Relaxed structures from a DFT study of the I2 stacking fault on (0001) in a random wurtzite Ga0.833Al0.167N alloy

They can include metastable forms and reference structures, such as a clean host or a free molecule. Learned potentials proposed many of the starting structures, and made any amorphous part.

The alloy (Al12Ga60N72), relaxed in r2SCAN:
144
Lattice="9.5101 -5.4907 0 0 10.9813 0 1.585 -0.9151 15.4752" pbc="T T T"
Ga 7.927 -4.565 0.313
Ga 3.187 -1.821 0.326
Al 6.337 -1.816 0.328
Ga 9.493 -1.834 0.324
Ga 1.598 0.925 0.311
Al 4.758 0.916 0.316
Ga 7.901 0.906 0.342
Ga 3.176 3.642 0.318
Ga 6.338 3.646 0.333
Ga 9.509 3.657 0.324
Ga 1.58 6.402 0.325
Ga 4.763 6.41 0.326
N 6.376 -1.805 2.231
N 4.792 0.944 2.221
N 3.184 -1.825 2.27
N 9.462 -1.806 2.277
N 1.593 0.926 2.261
N 7.877 0.895 2.303
N 6.343 3.611 2.282
N 3.163 3.656 2.267
N 9.514 3.656 2.272
N 1.576 6.406 2.269
N 4.762 6.399 2.274
N 7.929 6.401 2.261
Ga 9.51 -3.651 2.9
Ga 6.348 -3.643 2.892
Ga 1.593 -0.911 2.907
Ga 4.774 -0.896 2.889
Al 7.911 -0.909 2.886
Ga 3.191 1.824 2.911
Al 6.333 1.823 2.893
Ga 9.49 1.819 2.907
Ga 1.571 4.571 2.902
Ga 4.76 4.562 2.909
Ga 7.921 4.568 2.902
Ga 3.17 7.319 2.903
N 6.341 -3.656 4.846
N 9.519 -3.662 4.847
N 7.912 -0.911 4.785
N 6.293 1.855 4.799
N 3.172 7.316 4.849
N 1.632 -0.89 4.862
N 4.722 -0.884 4.851
N 3.212 1.807 4.879
N 9.506 1.829 4.856
N 4.753 4.526 4.864
N 1.58 4.569 4.852
N 7.93 4.572 4.851
Ga 9.521 -5.496 5.483
Ga 4.753 -2.729 5.478
Ga 7.933 -2.734 5.482
Al 3.178 0.009 5.479
Ga 6.338 0.018 5.47
Ga 9.494 -0.01 5.494
Ga 1.6 2.736 5.494
Al 4.755 2.735 5.474
Ga 7.904 2.733 5.484
Ga 3.173 5.482 5.485
Ga 6.335 5.485 5.484
Ga 1.586 8.243 5.488
N 4.765 -2.733 7.428
N 7.971 -2.717 7.439
N 3.171 0.006 7.374
N 6.387 0.031 7.431
N 4.753 2.748 7.371
N 7.92 2.687 7.44
N 3.163 5.494 7.434
N 6.344 5.489 7.434
N 9.509 5.48 7.43
N 1.58 8.23 7.438
N 9.462 -0.026 7.457
N 1.542 2.772 7.45
Ga 4.761 0.917 8.044
Ga 7.932 -4.564 8.065
Ga 3.169 -1.819 8.064
Ga 6.358 -1.815 8.059
Al 9.509 -1.818 8.075
Ga 1.587 0.918 8.061
Al 7.932 0.907 8.08
Ga 6.34 3.645 8.067
Ga 9.495 3.648 8.075
Ga 3.17 3.654 8.061
Ga 1.564 6.393 8.073
Ga 4.755 6.412 8.068
N 7.93 -4.568 10.011
N 3.162 -1.826 10.014
N 6.342 -1.82 10.004
N 9.512 -1.781 9.975
N 1.585 0.913 10.006
N 4.757 0.913 9.99
N 7.963 0.936 9.989
N 6.378 3.63 10.022
N 9.469 3.64 10.027
N 3.181 3.652 10.01
N 1.545 6.381 10.025
N 4.755 6.404 10.014
Ga 4.759 -2.74 10.648
Ga 7.935 -2.73 10.637
Ga 6.354 0.015 10.639
Al 9.497 0.002 10.623
Al 7.929 2.727 10.629
Ga 1.573 2.753 10.641
Ga 3.161 5.489 10.643
Ga 6.348 5.48 10.644
Ga 1.572 8.228 10.642
Ga 3.173 0.008 10.663
Ga 4.765 2.738 10.654
Ga 9.51 5.484 10.654
N 9.499 -0.007 12.525
N 7.929 2.741 12.527
N 9.553 -5.466 12.608
N 4.757 -2.738 12.595
N 7.92 -2.736 12.58
N 3.173 0.049 12.623
N 6.298 0.024 12.591
N 1.577 2.704 12.595
N 4.757 2.696 12.606
N 3.168 5.477 12.59
N 6.349 5.486 12.591
N 1.589 8.237 12.587
Ga 7.935 -4.566 13.231
Ga 3.169 -1.814 13.223
Ga 6.342 -1.815 13.239
Ga 9.511 -1.828 13.221
Al 1.595 0.918 13.218
Al 4.753 0.91 13.227
Ga 7.92 0.915 13.21
Ga 3.169 3.639 13.221
Ga 6.346 3.646 13.214
Ga 9.505 3.663 13.212
Ga 1.571 6.396 13.214
Ga 4.755 6.404 13.224
N 1.592 0.917 15.115
N 4.802 0.886 15.129
N 7.924 -4.52 15.184
N 3.174 -1.832 15.168
N 6.382 -1.803 15.201
N 9.47 -1.847 15.172
N 7.889 0.893 15.163
N 3.167 3.65 15.168
N 6.347 3.661 15.162
N 9.501 3.659 15.16
N 1.564 6.393 15.164
N 4.755 6.409 15.168

The alloy (Al12Ga60N72), relaxed in r2SCAN:
144
Lattice="9.5101 -5.4907 0 0 10.9813 0 -1.585 -0.9151 15.4757" pbc="T T T"
Ga 7.93 -4.564 0.316
Ga 3.184 -1.82 0.328
Al 6.338 -1.817 0.325
Ga 1.594 0.925 0.31
Al 4.757 0.916 0.316
Ga 7.902 0.903 0.339
Ga 3.177 3.644 0.313
Ga 6.34 3.647 0.335
Ga -0.016 3.654 0.328
Ga 1.581 6.4 0.327
Ga 4.763 6.412 0.324
Ga -0.002 9.148 0.322
N 6.378 -1.805 2.226
N 4.79 0.947 2.223
N 7.933 -4.577 2.265
N 3.176 -1.823 2.275
N 1.588 0.925 2.258
N 7.881 0.89 2.298
N 6.349 3.612 2.288
N -0.046 3.68 2.283
N 3.168 3.661 2.259
N 1.58 6.401 2.274
N 4.763 6.405 2.27
N 0.001 9.143 2.266
Ga 6.348 -3.641 2.889
Ga 1.583 -0.91 2.909
Ga 4.774 -0.897 2.88
Al 7.911 -0.912 2.887
Ga 0.002 1.837 2.921
Ga 3.184 1.829 2.899
Al 6.338 1.818 2.888
Ga 1.575 4.564 2.906
Ga 4.763 4.567 2.902
Ga 7.927 4.571 2.909
Ga -0.019 7.308 2.901
Ga 3.171 7.321 2.907
N 6.346 -3.655 4.839
N 4.746 -0.906 4.832
N 7.918 -0.92 4.789
N 6.336 1.829 4.791
N -0.001 7.315 4.848
N 1.546 -0.887 4.866
N 0.038 1.81 4.886
N 3.13 1.853 4.854
N 1.582 4.521 4.862
N 4.761 4.57 4.851
N 7.97 4.603 4.863
N 3.168 7.319 4.856
Ga 4.76 -2.739 5.489
Ga 7.935 -2.742 5.484
Al 0.003 0.012 5.485
Ga 3.162 0.012 5.489
Ga 6.34 0.001 5.481
Al 1.581 2.736 5.483
Ga 4.752 2.731 5.484
Ga 7.919 2.75 5.475
Ga -0.004 5.476 5.473
Ga 3.164 5.477 5.487
Ga 6.351 5.491 5.481
Ga 1.579 8.247 5.485
N 4.8 -2.719 7.445
N 7.881 -2.712 7.442
N 0 0.007 7.379
N 3.216 0.028 7.447
N 6.299 -0.022 7.447
N 1.583 2.748 7.379
N 4.76 2.686 7.44
N 7.919 2.739 7.428
N -0.009 5.491 7.424
N 3.176 5.485 7.436
N 6.34 5.483 7.429
N 1.594 8.245 7.433
Ga 7.926 -4.567 8.058
Ga 3.186 -1.818 8.066
Al 6.339 -1.814 8.071
Ga 1.589 0.917 8.05
Al 4.767 0.906 8.08
Ga 7.907 0.904 8.07
Ga 3.174 3.641 8.067
Ga -0.001 3.655 8.061
Ga 6.329 3.651 8.075
Ga 1.583 6.407 8.066
Ga 4.762 6.416 8.067
Ga -0.003 9.162 8.062
N 7.924 -4.575 10.003
N 3.17 -1.821 10.01
N 6.34 -1.779 9.973
N 1.585 0.913 9.995
N 4.794 0.935 9.989
N 7.885 0.891 10.023
N 3.209 3.628 10.022
N 6.3 3.642 10.027
N 0.009 3.653 10.009
N 1.583 6.401 10.012
N 4.759 6.413 10.013
N -0.01 9.155 10.012
Ga 4.765 -2.73 10.638
Ga 7.912 -2.736 10.64
Ga 3.184 0.015 10.641
Al 6.327 0.003 10.623
Al 4.76 2.727 10.629
Ga 7.911 2.737 10.642
Ga -0.01 5.488 10.644
Ga 3.177 5.479 10.644
Ga 1.587 8.24 10.648
Ga 0.001 0.008 10.662
Ga 1.595 2.738 10.655
Ga 6.34 5.485 10.654
N 6.329 -0.007 12.526
N 4.76 2.741 12.528
N 7.918 -2.787 12.594
N 4.75 -2.736 12.581
N 0.002 0.049 12.622
N 3.128 0.024 12.593
N 1.587 2.696 12.607
N 7.928 2.746 12.588
N -0.002 5.477 12.59
N 3.178 5.486 12.591
N 6.383 5.516 12.607
N 1.587 8.243 12.595
Al 7.934 -4.573 13.217
Ga 3.171 -1.815 13.239
Ga 6.341 -1.829 13.221
Al 1.583 0.91 13.227
Ga 4.75 0.915 13.211
Ga 7.911 0.905 13.214
Ga -0.002 3.639 13.222
Ga 3.177 3.646 13.214
Ga 6.334 3.664 13.213
Ga 1.584 6.404 13.225
Ga 4.766 6.415 13.231
Ga -0.002 9.167 13.223
N 7.932 -4.574 15.114
N 1.631 0.886 15.129
N 4.755 -4.52 15.184
N 3.211 -1.803 15.203
N 6.301 -1.848 15.172
N 4.72 0.894 15.165
N 7.906 0.901 15.165
N -0.005 3.649 15.168
N 3.179 3.662 15.162
N 6.33 3.66 15.161
N 1.584 6.41 15.169
N 0.003 9.149 15.166

The alloy (Al12Ga60N72), relaxed in r2SCAN:
144
Lattice="9.5101 -5.4907 0 0 10.9813 0 0 1.8302 15.4757" pbc="T T T"
Al 6.34 -1.817 0.326
Ga 9.497 -1.833 0.326
Ga 1.596 0.924 0.308
Al 4.757 0.915 0.316
Ga 7.902 0.904 0.339
Ga 3.175 3.645 0.315
Ga 6.336 3.648 0.335
Ga 9.506 3.656 0.321
Ga 1.58 6.401 0.329
Ga 4.763 6.412 0.324
Ga 7.929 6.417 0.316
Ga 3.186 9.158 0.328
N 6.382 -1.807 2.227
N 4.788 0.943 2.223
N 9.47 -1.805 2.281
N 1.591 0.922 2.256
N 7.877 0.892 2.298
N 6.337 3.614 2.287
N 3.165 3.661 2.261
N 9.507 3.652 2.266
N 1.575 6.403 2.275
N 4.763 6.405 2.268
N 7.935 6.403 2.265
N 3.182 9.151 2.275
Ga 4.778 -0.901 2.881
Al 7.916 -0.91 2.883
Ga 0.007 1.841 2.908
Ga 3.185 1.829 2.901
Al 6.333 1.821 2.886
Ga 9.486 1.819 2.906
Ga 1.577 4.569 2.919
Ga 4.756 4.572 2.91
Ga 7.919 4.568 2.905
Ga 3.169 7.315 2.913
Ga 6.35 7.337 2.891
Ga 1.585 10.065 2.897
N 4.759 -0.913 4.837
N 7.93 -0.917 4.783
N 6.325 1.835 4.786
N 6.347 7.322 4.843
N 1.587 10.062 4.845
N 9.5 1.827 4.855
N 0.051 1.857 4.862
N 3.138 1.856 4.859
N 1.622 4.554 4.885
N 4.711 4.604 4.862
N 7.922 4.579 4.854
N 3.166 7.271 4.866
Ga 7.939 -2.741 5.471
Ga 3.172 0.01 5.479
Ga 6.354 0.006 5.47
Ga 7.906 2.74 5.494
Al 1.595 2.754 5.483
Ga 4.753 2.756 5.483
Ga 0.002 5.478 5.484
Al 3.16 5.485 5.486
Ga 6.328 5.488 5.494
Ga 1.585 8.228 5.485
Ga 4.75 8.229 5.48
Ga 0.004 10.99 5.488
N 7.926 -2.753 7.42
N 3.182 0.007 7.428
N 6.388 0.025 7.429
N 9.461 0.024 7.443
N 1.589 2.749 7.377
N 4.803 2.772 7.442
N 6.34 5.436 7.448
N 3.164 5.494 7.381
N 9.508 5.485 7.438
N 1.576 8.239 7.434
N 4.761 8.232 7.431
N 7.876 2.72 7.457
Ga 3.176 3.662 8.048
Ga 6.348 -1.82 8.061
Ga 1.587 0.925 8.065
Ga 4.775 0.926 8.059
Al 7.922 0.927 8.072
Ga 9.488 3.648 8.073
Ga 0.003 3.663 8.058
Al 6.348 3.654 8.084
Ga 1.579 6.399 8.061
Ga 4.755 6.39 8.069
Ga 7.914 6.398 8.075
Ga 3.17 9.153 8.069
N 6.346 -1.822 10.008
N 1.578 0.92 10.014
N 4.758 0.924 10.005
N 7.925 0.965 9.973
N 9.469 3.637 10.025
N 0 3.66 10.003
N 3.171 3.658 9.994
N 6.378 3.682 9.992
N 1.592 6.398 10.009
N 4.792 6.376 10.023
N 7.885 6.389 10.027
N 3.17 9.148 10.014
Ga 3.174 0.005 10.649
Ga 6.35 0.014 10.637
Ga 9.497 0.008 10.641
Al 7.911 2.748 10.623
Ga 4.769 2.759 10.64
Al 6.344 5.474 10.629
Ga 9.497 5.483 10.642
Ga 1.575 8.234 10.643
Ga 4.763 8.227 10.644
Ga 7.926 -2.75 10.654
Ga 1.588 2.754 10.663
Ga 3.179 5.484 10.654
N 7.914 2.738 12.526
N 6.345 5.487 12.527
N 7.968 -2.72 12.607
N 3.173 0.007 12.596
N 6.335 0.009 12.581
N 9.503 -0.042 12.594
N 1.588 2.794 12.623
N 4.713 2.769 12.593
N 3.172 5.441 12.606
N 1.583 8.223 12.588
N 4.764 8.232 12.591
N 0.003 10.982 12.588
Ga 6.351 -1.821 13.231
Ga 1.584 0.931 13.224
Ga 4.757 0.93 13.24
Ga 7.926 0.916 13.221
Ga 9.496 3.65 13.213
Al 0.01 3.663 13.218
Al 3.168 3.655 13.227
Ga 6.334 3.66 13.211
Ga 1.583 6.385 13.221
Ga 4.761 6.391 13.213
Ga 7.919 6.409 13.213
Ga 3.169 9.149 13.224
N 3.217 3.632 15.129
N 0.007 3.663 15.115
N 6.341 -1.775 15.184
N 1.589 0.911 15.168
N 4.797 0.941 15.204
N 7.887 0.897 15.172
N 6.303 3.64 15.165
N 9.49 3.647 15.164
N 1.581 6.396 15.167
N 4.762 6.408 15.161
N 7.914 6.405 15.161
N 3.168 9.153 15.168

The alloy (Al12Ga60N72), relaxed in r2SCAN:
144
Lattice="9.5101 -5.4907 0 0 10.9813 0 -1.585 0.9151 15.4759" pbc="T T T"
Ga 7.928 -4.564 0.312
Ga 3.185 -1.819 0.324
Al 6.338 -1.816 0.325
Ga 1.597 0.925 0.305
Al 4.755 0.916 0.315
Ga 7.903 0.904 0.339
Ga 3.176 3.642 0.311
Ga 6.336 3.647 0.332
Ga -0.013 3.655 0.325
Ga 1.581 6.401 0.324
Ga 4.763 6.411 0.324
Ga -0.002 9.148 0.322
N 6.38 -1.805 2.226
N 4.788 0.946 2.222
N 3.18 -1.821 2.271
N 1.591 0.926 2.252
N 7.881 0.891 2.298
N 6.339 3.61 2.283
N -0.04 3.682 2.281
N 3.166 3.656 2.256
N 1.578 6.403 2.269
N 4.762 6.402 2.271
N 7.929 6.401 2.261
N -0.001 9.145 2.269
Ga 6.347 -3.641 2.893
Ga 1.585 -0.908 2.904
Ga 4.778 -0.895 2.883
Al 7.917 -0.913 2.884
Ga 0.002 1.834 2.906
Ga 3.185 1.828 2.909
Al 6.335 1.819 2.887
Ga 1.582 4.568 2.908
Ga 4.756 4.565 2.908
Ga 7.916 4.567 2.903
Ga -0.018 7.309 2.906
Ga 3.17 7.323 2.902
N 6.342 -3.653 4.843
N 4.759 -0.898 4.836
N 7.934 -0.923 4.782
N 6.332 1.826 4.785
N 3.168 7.329 4.845
N 1.582 -0.866 4.855
N 0.038 1.804 4.855
N 3.136 1.848 4.872
N 1.631 4.547 4.863
N 4.712 4.55 4.859
N 7.913 4.571 4.85
N 0.002 7.316 4.853
Ga 7.931 -4.575 5.479
Ga 3.167 -1.816 5.47
Ga 6.347 -1.815 5.479
Al 1.591 0.922 5.466
Ga 4.752 0.934 5.49
Ga 7.912 0.905 5.465
Al 3.174 3.645 5.483
Ga 6.323 3.648 5.479
Ga 0.007 3.655 5.462
Ga 1.592 6.393 5.482
Ga 4.754 6.4 5.475
Ga 0.002 9.156 5.482
N 3.17 -1.822 7.42
N 6.34 -1.767 7.437
N 1.587 0.911 7.363
N 7.882 0.888 7.424
N 3.22 3.627 7.389
N 6.298 3.635 7.435
N 0.001 3.659 7.411
N 1.589 6.394 7.432
N 4.757 6.414 7.422
N 7.915 6.408 7.429
N -0.012 9.143 7.432
N 4.797 0.947 7.455
Ga 3.179 0.017 8.046
Ga 1.598 2.741 8.034
Ga 4.763 -2.733 8.056
Ga 7.918 -2.734 8.06
Ga 0.005 0.006 8.056
Al 6.333 0.018 8.067
Al 4.758 2.742 8.07
Ga 7.905 2.731 8.062
Ga -0.012 5.488 8.057
Ga 3.182 5.467 8.062
Ga 6.332 5.48 8.068
Ga 1.587 8.233 8.062
N 4.761 -2.739 10.006
N 7.921 -2.742 10.006
N -0.005 0.002 10.008
N 3.169 0.012 9.995
N 6.339 0.055 9.97
N 1.59 2.741 9.984
N 7.884 2.719 10.019
N 4.794 2.769 9.983
N 0.004 5.485 10.008
N 3.215 5.455 10.02
N 6.301 5.469 10.024
N 1.587 8.23 10.01
Ga 1.59 -0.912 10.646
Ga 4.762 -0.899 10.632
Ga 7.909 -0.904 10.643
Ga 3.185 1.845 10.638
Al 6.326 1.836 10.628
Ga 1.595 4.568 10.647
Al 4.763 4.557 10.637
Ga 7.914 4.566 10.64
Ga -0.01 7.32 10.643
Ga 3.18 7.308 10.642
Ga 0.003 1.839 10.656
Ga 6.34 7.313 10.654
N 6.328 1.824 12.528
N 4.76 4.571 12.531
N 6.381 -3.636 12.607
N 7.916 -0.955 12.596
N 1.588 -0.908 12.593
N 4.749 -0.905 12.577
N 0.003 1.88 12.617
N 3.128 1.854 12.59
N 1.587 4.526 12.601
N 7.929 4.577 12.586
N -0.002 7.309 12.589
N 3.178 7.317 12.589
Ga 4.765 -2.736 13.229
Al 7.934 -2.743 13.214
Ga -0.001 0.017 13.22
Ga 3.172 0.016 13.238
Ga 6.34 0.001 13.221
Al 1.583 2.74 13.222
Ga 4.748 2.744 13.213
Ga 7.912 2.737 13.213
Ga -0.002 5.47 13.218
Ga 3.175 5.476 13.212
Ga 6.336 5.494 13.213
Ga 1.585 8.234 13.223
N 7.932 -2.743 15.112
N 1.632 2.716 15.123
N 4.754 -2.689 15.182
N 0.003 -0.002 15.164
N 3.212 0.028 15.201
N 6.302 -0.018 15.172
N 4.719 2.723 15.165
N 7.905 2.733 15.164
N -0.003 5.48 15.165
N 3.177 5.493 15.159
N 6.33 5.49 15.161
N 1.585 8.24 15.167

The alloy (Al12Ga60N72), relaxed in r2SCAN:
144
Lattice="9.5101 -5.4907 0 0 10.9813 0 0 -1.8302 15.4764" pbc="T T T"
Ga 7.928 -4.564 0.312
Ga 3.186 -1.82 0.324
Al 6.339 -1.817 0.324
Ga 9.496 -1.835 0.325
Ga 1.597 0.926 0.304
Al 4.756 0.916 0.315
Ga 7.903 0.904 0.338
Ga 3.175 3.642 0.311
Ga 6.337 3.647 0.333
Ga 9.508 3.658 0.322
Ga 1.58 6.401 0.325
Ga 4.763 6.411 0.323
N 6.381 -1.806 2.224
N 4.788 0.944 2.222
N 7.93 -4.578 2.26
N 3.18 -1.822 2.27
N 9.469 -1.809 2.28
N 1.592 0.926 2.252
N 7.881 0.891 2.297
N 6.34 3.612 2.284
N 3.164 3.656 2.257
N 1.577 6.403 2.27
N 4.762 6.403 2.271
N 0 9.146 2.268
Ga 6.348 -3.641 2.894
Ga 1.586 -0.908 2.903
Ga 4.78 -0.9 2.882
Al 7.916 -0.913 2.886
Ga 0.003 1.836 2.907
Ga 3.185 1.827 2.908
Al 6.335 1.819 2.885
Ga 9.49 1.82 2.905
Ga 1.577 4.568 2.909
Ga 4.755 4.565 2.906
Ga 7.918 4.572 2.903
Ga 3.168 7.322 2.902
N 6.342 -3.654 4.844
N 4.763 -0.909 4.834
N 7.934 -0.922 4.784
N 6.331 1.829 4.783
N 3.164 7.324 4.845
N 1.586 -0.865 4.855
N 0.043 1.807 4.856
N 3.14 1.847 4.871
N 9.507 1.83 4.852
N 1.621 4.548 4.864
N 4.71 4.55 4.857
N 7.917 4.583 4.85
Ga 7.935 -4.564 5.489
Ga 3.168 -1.821 5.469
Ga 6.353 -1.819 5.49
Al 1.595 0.922 5.466
Ga 4.755 0.923 5.48
Ga 7.909 0.908 5.467
Al 3.167 3.647 5.472
Ga 0.001 3.653 5.475
Ga 6.328 3.654 5.466
Ga 1.583 6.394 5.483
Ga 4.752 6.399 5.473
Ga 0.004 9.16 5.48
N 7.926 -4.514 7.445
N 9.468 -1.855 7.431
N 3.173 -1.835 7.417
N 1.593 0.911 7.363
N 4.805 0.885 7.438
N 7.878 0.89 7.425
N 3.174 3.649 7.373
N 6.34 3.665 7.416
N 9.502 3.661 7.429
N 1.57 6.395 7.433
N 4.757 6.411 7.421
N 6.385 -1.799 7.455
Ga 3.175 0.002 8.046
Ga 1.581 2.74 8.039
Ga 4.772 -2.734 8.054
Al 7.92 -2.729 8.071
Ga 0.003 0.014 8.051
Al 6.346 -0.006 8.077
Ga 9.485 -0.013 8.063
Ga 4.758 2.734 8.061
Ga 7.915 2.734 8.064
Ga 3.171 5.479 8.052
Ga 6.35 5.5 8.058
Ga 1.584 8.235 8.066
N 4.757 -2.735 10.002
N 7.925 -2.689 9.972
N 0 0.005 9.999
N 3.171 0 9.993
N 6.38 0.024 9.988
N 9.466 -0.025 10.02
N 1.593 2.74 9.993
N 4.796 2.717 10.019
N 7.884 2.725 10.021
N 3.171 5.482 10.002
N 6.346 5.498 10.007
N 1.577 8.236 10.017
Ga 6.35 -3.645 10.636
Ga 9.498 -3.648 10.638
Ga 4.769 -0.9 10.64
Al 7.91 -0.91 10.632
Ga 3.179 1.826 10.649
Al 6.345 1.814 10.635
Ga 9.495 1.821 10.643
Ga 1.574 4.573 10.637
Ga 4.764 4.566 10.643
Ga 7.927 4.57 10.65
Ga 3.175 7.321 10.645
Ga 1.586 -0.907 10.66
N 7.913 -0.922 12.53
N 6.345 1.826 12.53
N 6.336 -3.651 12.579
N 9.503 -3.701 12.592
N 1.588 -0.867 12.62
N 4.714 -0.892 12.591
N 3.172 1.782 12.602
N 1.583 4.562 12.585
N 4.763 4.571 12.59
N 7.968 4.6 12.605
N 0.002 7.32 12.589
N 3.173 7.326 12.593
Ga 4.757 -2.731 13.238
Ga 7.927 -2.745 13.221
Al 0.01 0.003 13.214
Al 3.168 -0.005 13.222
Ga 6.333 -0.001 13.213
Ga 9.497 -0.01 13.214
Ga 1.583 2.725 13.218
Ga 4.76 2.731 13.213
Ga 7.92 2.749 13.213
Ga 3.169 5.488 13.223
Ga 6.351 5.499 13.228
Ga 1.584 8.251 13.22
N 0.007 0.003 15.112
N 3.217 -0.029 15.124
N 6.34 -5.436 15.181
N 7.887 -2.764 15.171
N 4.798 -2.718 15.201
N 6.304 -0.022 15.166
N 9.491 -0.013 15.164
N 1.581 2.735 15.165
N 4.762 2.747 15.161
N 7.914 2.745 15.161
N 3.169 5.494 15.168
N 1.589 8.234 15.165

The alloy (Al12Ga60N72), relaxed in r2SCAN:
144
Lattice="9.5101 -5.4907 0 0 10.9813 0 1.585 0.9151 15.4762" pbc="T T T"
Al 6.339 -1.817 0.325
Ga 9.496 -1.835 0.325
Ga 1.596 0.925 0.305
Al 4.755 0.916 0.316
Ga 7.903 0.904 0.338
Ga 3.176 3.642 0.31
Ga 6.337 3.647 0.332
Ga 9.509 3.658 0.321
Ga 1.581 6.401 0.323
Ga 4.763 6.41 0.324
Ga 7.929 6.418 0.312
Ga 3.184 9.161 0.325
N 6.381 -1.806 2.226
N 4.788 0.945 2.224
N 9.468 -1.807 2.28
N 1.588 0.925 2.253
N 7.882 0.892 2.297
N 6.341 3.609 2.284
N 3.166 3.658 2.255
N 9.511 3.655 2.267
N 1.578 6.405 2.268
N 4.761 6.4 2.271
N 7.932 6.402 2.26
N 3.177 9.158 2.271
Ga 9.512 -3.651 2.91
Ga 4.775 -0.9 2.878
Al 7.917 -0.91 2.888
Ga 3.181 1.828 2.904
Al 6.337 1.817 2.888
Ga 9.493 1.82 2.905
Ga 1.579 4.57 2.905
Ga 4.759 4.562 2.909
Ga 7.919 4.568 2.901
Ga 3.169 7.321 2.906
Ga 6.347 7.337 2.888
Ga 1.583 10.073 2.908
N 4.753 -0.909 4.828
N 7.931 -0.915 4.789
N 6.335 1.822 4.789
N 9.515 1.832 4.848
N 7.919 4.575 4.845
N 6.341 7.32 4.836
N 9.548 -3.674 4.863
N 3.13 1.849 4.865
N 4.719 4.542 4.863
N 1.626 4.552 4.856
N 3.167 7.322 4.852
N 1.581 10.117 4.862
Ga 6.345 -1.823 5.465
Ga 9.515 -1.823 5.477
Al 1.588 0.926 5.471
Ga 4.744 0.925 5.464
Ga 7.921 0.915 5.478
Al 3.167 3.648 5.466
Ga 6.338 3.645 5.48
Ga 9.512 3.667 5.49
Ga 1.586 6.392 5.489
Ga 4.757 6.392 5.478
Ga 7.934 6.41 5.477
Ga 3.163 9.16 5.476
N 6.342 -1.82 7.414
N 9.505 -1.767 7.436
N 1.576 0.917 7.372
N 4.758 0.913 7.412
N 7.964 0.943 7.447
N 6.39 3.625 7.439
N 9.471 3.639 7.443
N 3.176 3.655 7.363
N 1.548 6.378 7.442
N 4.763 6.394 7.429
N 7.927 6.416 7.424
N 3.157 9.144 7.428
Ga 4.759 2.748 8.047
Ga 1.582 2.754 8.038
Ga 7.932 -2.731 8.059
Ga 3.161 0.005 8.054
Ga 6.353 0.015 8.053
Al 9.502 0.017 8.067
Al 7.935 2.737 8.076
Ga 3.164 5.477 8.052
Ga 6.353 5.474 8.07
Ga 9.509 5.487 8.061
Ga 1.567 8.222 8.069
Ga 4.757 8.234 8.058
N 7.929 -2.737 10.007
N 3.158 0.002 10.006
N 6.339 0.011 10.001
N 9.506 0.054 9.97
N 1.581 2.746 9.988
N 4.754 2.744 9.994
N 7.966 2.767 9.988
N 3.176 5.48 10.004
N 6.385 5.458 10.026
N 9.472 5.471 10.018
N 1.544 8.209 10.024
N 4.756 8.231 10.007
Ga 9.51 -3.666 10.648
Ga 4.756 -0.911 10.644
Ga 7.931 -0.899 10.636
Ga 6.354 1.846 10.64
Al 9.497 1.834 10.632
Ga 1.569 4.584 10.637
Al 7.934 4.558 10.635
Ga 3.161 7.317 10.641
Ga 6.349 7.31 10.644
Ga 1.571 10.056 10.642
Ga 3.168 1.839 10.656
Ga 4.765 4.57 10.652
N 9.499 1.823 12.53
N 7.933 4.571 12.531
N 9.553 -3.635 12.603
N 4.757 -0.908 12.592
N 7.92 -0.905 12.58
N 3.172 1.88 12.617
N 6.299 1.854 12.592
N 1.577 4.534 12.591
N 4.758 4.527 12.605
N 3.169 7.308 12.587
N 6.349 7.318 12.591
N 1.589 10.067 12.587
Ga 7.936 -2.736 13.229
Ga 3.169 0.017 13.22
Ga 6.341 0.015 13.238
Ga 9.511 0 13.221
Al 1.594 2.748 13.214
Al 4.752 2.74 13.222
Ga 7.919 2.745 13.213
Ga 3.168 5.47 13.218
Ga 6.347 5.477 13.212
Ga 9.506 5.495 13.213
Ga 1.573 8.227 13.213
Ga 4.755 8.235 13.223
N 1.592 2.748 15.111
N 4.801 2.716 15.125
N 7.925 -2.69 15.183
N 3.173 -0.002 15.164
N 6.382 0.027 15.202
N 9.472 -0.018 15.172
N 7.889 2.723 15.166
N 3.166 5.48 15.165
N 6.348 5.492 15.16
N 9.5 5.49 15.161
N 1.566 8.224 15.163
N 4.755 8.24 15.167
